Relaxed surfaces of Hf2Nb2C3 (R-3m)

Miller indices refer to the conventional cell with roughly a = 3.2 Å, c = 30.7 Å. A slab's termination, or an adsorbate's site, needn't be the most stable one. Unless it was free, the lattice is the bulk crystal's, which may come from another functional.

A (0001) slab with CO added as an adsorbate (C10Hf6Nb6O), relaxed in RPBE with the first 12 atoms held:
23
Lattice="0 5.6192 0 -4.8664 2.8096 0 0 0 22.8627" pbc="T T F"
Nb 0 0 6.329
Nb -1.622 2.81 6.329
Nb -3.244 5.619 6.329
C -3.244 1.873 7.37
C 0 1.873 7.37
C -1.622 4.683 7.37
Hf -1.622 0.937 8.873
Hf -3.244 3.746 8.873
Hf 0 3.746 8.873
C 0 0 10.181
C -1.622 2.81 10.181
C -3.244 5.619 10.181
Hf 0 1.865 11.46
Hf -1.624 4.68 11.52
Hf -3.242 7.49 11.519
C -1.612 0.956 12.952
C 0 3.72 12.977
C -3.254 3.765 12.952
Nb -1.545 2.785 14.096
Nb -4.866 2.977 14.126
Nb -3.322 5.595 14.096
C 0 1.68 15.469
O -4.865 5.694 15.944

A (0001) slab with CO added as an adsorbate (C10Hf6Nb6O), relaxed in RPBE with the first 12 atoms held:
23
Lattice="0 5.6192 0 -4.8664 2.8096 0 0 0 22.8627" pbc="T T F"
Nb 0 0 6.329
Nb -1.622 2.81 6.329
Nb -3.244 5.619 6.329
C -3.244 1.873 7.37
C 0 1.873 7.37
C -1.622 4.683 7.37
Hf -1.622 0.937 8.873
Hf -3.244 3.746 8.873
Hf 0 3.746 8.873
C 0 0 10.181
C -1.622 2.81 10.181
C -3.244 5.619 10.181
Hf -4.862 4.685 11.503
Hf -1.624 4.679 11.503
Hf -3.248 7.493 11.503
C -1.608 0.945 12.853
C -3.233 3.726 13.021
C -0.012 3.766 13.021
Nb -1.632 2.74 14.058
Nb -0.065 5.646 14.059
Nb -3.176 5.659 14.082
C -1.905 6.392 15.522
O -0.874 1.369 15.973

A (0001) slab with CO added as an adsorbate (C10Hf6Nb6O), relaxed in RPBE with the first 12 atoms held:
23
Lattice="0 5.6192 0 -4.8664 2.8096 0 0 0 22.8627" pbc="T T F"
Nb 0 0 6.329
Nb -1.622 2.81 6.329
Nb -3.244 5.619 6.329
C -3.244 1.873 7.37
C 0 1.873 7.37
C -1.622 4.683 7.37
Hf -1.622 0.937 8.873
Hf -3.244 3.746 8.873
Hf 0 3.746 8.873
C 0 0 10.181
C -1.622 2.81 10.181
C -3.244 5.619 10.181
Hf -3.244 1.873 11.492
Hf 0 1.874 11.492
Hf -1.623 4.682 11.493
C -1.642 0.948 12.987
C 0 3.723 12.987
C -3.224 3.758 12.98
Nb -4.863 2.812 14.046
Nb -1.625 2.809 14.042
Nb -3.246 5.617 14.042
C -4.81 2.842 16.174
O -4.783 2.858 17.342
